Relaxed point defects in PCu3S4 (P63mc)

Each is one defect in a periodic cell, named by the atoms that it adds and removes. Nearby atoms may have rearranged, and its site needn't be the most stable one. Unless it was free, the lattice is the bulk crystal's, which may come from another functional.

Cu in place of one P atom (Cu37P11S48, charge -4), loosely relaxed in r2SCAN:
96
Lattice="0 0 -12.1648 0 -12.5007 0 -10.8259 -6.2503 0" pbc="T T T"
Cu -9.006 -17.692 -12.099
Cu -7.202 -14.645 -12.094
Cu -9.068 -11.454 -12.094
Cu -5.374 -11.416 -12.112
Cu -1.816 -11.443 -12.102
Cu -3.62 -8.395 -12.093
Cu -5.452 -5.168 -12.11
Cu -1.749 -5.198 -12.089
Cu -0.003 -2.136 -12.13
S -7.225 -8.332 -10.144
S -3.598 -2.08 -10.144
S -0.002 -8.32 -10.023
S -5.342 -11.42 -9.853
S -10.823 -8.413 -9.868
S -8.934 -17.623 -9.837
S -7.231 -14.704 -9.84
S -9.128 -11.417 -9.838
S -1.886 -11.374 -9.837
S -3.592 -8.456 -9.841
S -5.48 -5.17 -9.85
S -1.692 -5.166 -9.836
Cu -5.371 -13.598 -9.109
Cu -1.855 -13.542 -9.108
P -10.822 -10.419 -9.146
Cu -7.239 -10.351 -9.101
P -3.607 -10.421 -9.146
Cu -5.452 -7.35 -9.109
Cu -8.966 -7.292 -9.107
P -7.213 -4.169 -9.145
Cu -3.581 -4.098 -9.1
Cu -9.156 -13.629 -8.976
Cu -0.001 -10.219 -8.951
Cu -1.672 -7.373 -8.974
S -10.822 -10.387 -7.079
S -3.634 -10.43 -7.078
S -7.186 -4.18 -7.076
S -5.313 -13.603 -6.836
S -1.903 -13.591 -6.833
S -7.217 -10.314 -6.831
S -5.507 -7.355 -6.837
S -8.919 -7.34 -6.832
S -3.605 -4.063 -6.832
S -10.823 -16.59 -6.733
S -9.093 -13.589 -6.746
S -1.727 -7.334 -6.744
P -7.215 -8.338 -6.096
P -3.606 -2.088 -6.096
Cu -7.195 -14.669 -6.047
P -10.823 -14.583 -5.989
Cu -9.081 -11.404 -6.044
Cu -5.374 -11.442 -6.016
Cu -1.887 -11.428 -6.045
Cu -3.623 -8.419 -6.05
Cu -8.933 -5.176 -6.043
Cu -5.446 -5.195 -6.017
Cu -1.739 -5.149 -6.045
Cu 0.001 -2.12 -6.032
S -7.219 -8.343 -4.041
S -3.603 -2.093 -4.041
S -10.823 -14.577 -3.94
S -7.193 -14.72 -3.798
S -9.125 -11.386 -3.796
S -5.351 -11.433 -3.76
S -1.926 -11.398 -3.792
S -3.631 -8.469 -3.802
S -10.823 -8.407 -3.772
S -5.471 -5.185 -3.759
S -8.895 -5.149 -3.791
S -1.697 -5.135 -3.798
Cu -5.37 -13.595 -2.973
Cu -1.854 -13.55 -2.996
Cu -7.233 -10.369 -2.972
P -3.622 -10.421 -3.034
Cu -8.968 -7.3 -2.993
Cu -5.452 -7.346 -2.972
P -7.2 -4.172 -3.033
P 0.001 -4.161 -3.043
Cu -3.59 -4.121 -2.97
Cu -10.825 -16.663 -2.94
Cu -8.997 -13.536 -2.941
Cu -1.826 -7.287 -2.948
S -10.824 -10.413 -1.004
S -3.609 -10.425 -0.995
S -7.215 -4.177 -0.994
S -10.824 -16.738 -0.741
S -5.32 -13.595 -0.711
S -1.899 -13.582 -0.73
S -8.91 -13.499 -0.742
S -7.24 -10.321 -0.714
S -8.927 -7.335 -0.726
S -5.504 -7.346 -0.711
S -1.922 -7.239 -0.748
S -3.584 -4.071 -0.711
P -7.22 -8.333 -0.051
Cu -0.009 -8.287 -0.126
P -3.606 -2.083 -0.051

Cu in place of one P atom (Cu37P11S48, charge -2), loosely relaxed in r2SCAN:
96
Lattice="0 0 -12.1648 0 -12.5007 0 -10.8259 -6.2503 0" pbc="T T T"
Cu -1.793 -5.184 -12.154
Cu -9.012 -17.691 -12.098
Cu -7.247 -14.593 -12.125
Cu -1.827 -11.458 -12.1
Cu -9.026 -11.416 -12.144
Cu -5.336 -11.424 -12.121
Cu -10.822 -8.368 -12.129
Cu -3.573 -8.342 -12.147
Cu -5.498 -5.169 -12.122
S -7.207 -8.337 -10.129
S -3.612 -2.096 -10.13
S -10.817 -14.596 -9.967
S -7.249 -14.685 -9.856
S -9.124 -11.413 -9.859
S -5.315 -11.409 -9.861
S -10.824 -8.423 -9.867
S -3.568 -8.441 -9.869
S -5.513 -5.161 -9.861
S -1.693 -5.17 -9.865
S -8.941 -17.651 -9.834
S -1.885 -11.405 -9.835
P -10.821 -10.421 -9.153
P -7.232 -16.665 -9.139
Cu -5.377 -13.592 -9.104
Cu -1.86 -13.573 -9.096
Cu -7.229 -10.362 -9.097
P -3.592 -10.418 -9.142
Cu -8.962 -7.319 -9.097
Cu -5.434 -7.347 -9.103
Cu -3.589 -4.124 -9.1
Cu -10.823 -16.545 -8.998
Cu -9.12 -13.612 -8.992
Cu -1.697 -7.355 -8.998
S -10.824 -10.389 -7.089
S -3.626 -10.416 -7.082
S -7.2 -4.165 -7.079
S -5.318 -13.597 -6.829
S -1.906 -13.595 -6.824
S -7.219 -10.32 -6.824
S -8.916 -7.343 -6.824
S -5.503 -7.347 -6.828
S -3.606 -4.07 -6.826
S -9.103 -13.583 -6.733
S 0.001 -10.33 -6.745
S -1.715 -7.333 -6.735
P -7.212 -8.341 -6.099
P -3.611 -2.09 -6.098
Cu -7.201 -14.656 -6.029
P -10.823 -14.588 -6.01
Cu -9.091 -11.398 -6.021
Cu -5.367 -11.432 -6.012
Cu -1.886 -11.429 -6.04
Cu -10.825 -8.372 -6.024
Cu -3.62 -8.406 -6.034
Cu -8.94 -5.177 -6.039
Cu -5.457 -5.184 -6.014
Cu -1.734 -5.145 -6.027
S -10.823 -14.585 -3.956
S -7.215 -8.335 -4.045
S -3.609 -2.086 -4.045
S -7.202 -14.702 -3.78
S -9.125 -11.384 -3.769
S -5.337 -11.416 -3.751
S -1.919 -11.404 -3.787
S -3.629 -8.456 -3.787
S -10.824 -8.408 -3.762
S -8.906 -5.156 -3.786
S -1.703 -5.134 -3.775
S -5.492 -5.165 -3.75
Cu -10.816 -16.668 -2.958
Cu -5.365 -13.585 -2.977
Cu -1.86 -13.56 -2.993
Cu -7.225 -10.351 -2.979
P -3.609 -10.423 -3.038
Cu -8.962 -7.31 -2.99
Cu -5.458 -7.337 -2.98
Cu -1.804 -7.318 -2.974
P -7.216 -4.17 -3.035
P 0 -4.153 -3.037
Cu -3.599 -4.103 -2.979
Cu -9.018 -13.576 -2.944
S -7.247 -16.662 -0.981
S -10.824 -10.394 -0.991
S -3.586 -10.42 -0.986
S -0.013 -10.505 -0.752
S -1.794 -7.256 -0.772
S -5.338 -13.601 -0.716
S -1.922 -13.601 -0.726
S -9.012 -13.487 -0.743
S -7.195 -10.309 -0.72
S -8.9 -7.338 -0.724
S -5.481 -7.34 -0.719
S -3.626 -4.076 -0.72
Cu -10.819 -14.608 -0.008
P -7.201 -8.335 -0.026
P -3.618 -2.094 -0.028
